Relaxed crystal structures

K3Na(SO4)2 (P-3m1), relaxed in PBE:
{"group": "P-3m1", "cell": {"a": 5.782, "c": 7.464}, "sites": [["K", "1a", 0, 0, 0], ["K", "2d", "1/3", "2/3", 0.3186], ["Na", "1b", 0, 0, 0.5], ["S", "2d", "1/3", "2/3", 0.7658], ["O", "2d", "1/3", "2/3", 0.9637], ["O", "6i", 0.1923, 0.8077, 0.6952]]}

LiBS2O8 (C2), relaxed in PBE:
{"group": "C2", "cell": {"a": 6.434, "b": 6.63, "c": 6.947, "beta": 89.53}, "sites": [["B", "2a", 0, 0, 0], ["Li", "2b", 0, 0.5182, 0.5], ["S", "4c", 0.7729, 0.2718, 0.2225], ["O", "4c", 0.0634, 0.8703, 0.1645], ["O", "4c", 0.8155, 0.1223, 0.0544], ["O", "4c", 0.9382, 0.4191, 0.2345], ["O", "4c", 0.7331, 0.1652, 0.4011]]}

KAl(SO4)2 (P-3), relaxed in PBE:
{"group": "P-3", "cell": {"a": 4.803, "c": 8.254}, "sites": [["K", "1a", 0, 0, 0], ["Al", "1b", 0, 0, 0.5], ["S", "2d", "1/3", "2/3", 0.3017], ["O", "2d", "1/3", "2/3", 0.1242], ["O", "6g", 0.275, 0.348, 0.3625]]}
